Relaxed point defects in ZrNbC2 (R-3m)

Each is one defect in a periodic cell, named by the atoms that it adds and removes. Nearby atoms may have rearranged, and its site needn't be the most stable one. Unless it was free, the lattice is the bulk crystal's, which may come from another functional.

One interstitial Be atom (BeC32Nb16Zr16), relaxed in r2SCAN with the lattice free:
65
Lattice="-6.5031 -3.7545 -5.3325 0 -7.5091 5.3325 -6.5031 3.7545 5.3325" pbc="T T T"
C -8.158 -2.792 -3.956
C -4.845 -2.792 -3.956
C -6.502 -5.623 -3.864
Be -6.502 -5.623 -2.09
C -8.059 -6.523 -1.431
C -4.944 -6.523 -1.431
C -6.502 -3.825 -1.431
Zr -6.502 -11.261 0
Zr -8.129 -8.439 0.006
Zr -4.874 -8.439 0.006
Zr -9.753 -5.625 0.006
Zr -3.25 -5.625 0.006
Zr -11.384 -2.805 0
Zr -8.126 -2.807 0.006
Zr -4.877 -2.807 0.006
Zr -1.619 -2.805 0
Zr -6.502 -5.623 0.218
C -9.749 -7.498 1.381
C -6.502 -7.52 1.419
C -3.254 -7.498 1.381
C -11.381 -4.719 1.376
C -8.144 -4.675 1.419
C -4.859 -4.675 1.419
C -1.623 -4.719 1.376
C -9.724 -1.85 1.376
C -6.502 -1.874 1.381
C -3.279 -1.85 1.376
C -8.108 0.958 1.389
C -4.895 0.958 1.389
Nb -11.138 -0.791 2.593
Nb -1.865 -0.791 2.593
Nb -6.502 -9.376 2.677
Nb -8.137 -6.567 2.7
Nb -4.867 -6.567 2.7
Nb -9.751 -3.747 2.677
Nb -6.502 -3.736 2.7
Nb -3.252 -3.747 2.677
Nb -8.076 -0.919 2.657
Nb -4.928 -0.919 2.657
C -8.117 -8.451 3.935
C -4.886 -8.451 3.935
C -9.758 -5.609 3.935
C -6.502 -5.623 3.947
C -3.245 -5.609 3.935
C -8.143 -2.811 3.935
C -4.861 -2.811 3.935
C -9.723 0.026 3.95
C -6.502 0.01 3.955
C -3.281 0.026 3.95
Zr -9.722 -7.483 5.298
Zr -6.502 -7.497 5.329
Zr -3.282 -7.483 5.298
Zr -8.124 -4.687 5.329
Zr -4.879 -4.687 5.329
Zr -6.502 -1.905 5.298
C -6.502 -3.769 6.722
Nb -6.502 -0.27 7.925
Nb -9.718 -5.584 7.989
Nb -6.502 -5.623 7.989
Nb -3.286 -5.584 7.989
Nb -8.144 -2.858 7.989
Nb -4.859 -2.858 7.989
C -8.126 -4.686 9.288
C -4.877 -4.686 9.288
C -6.502 -1.904 9.283
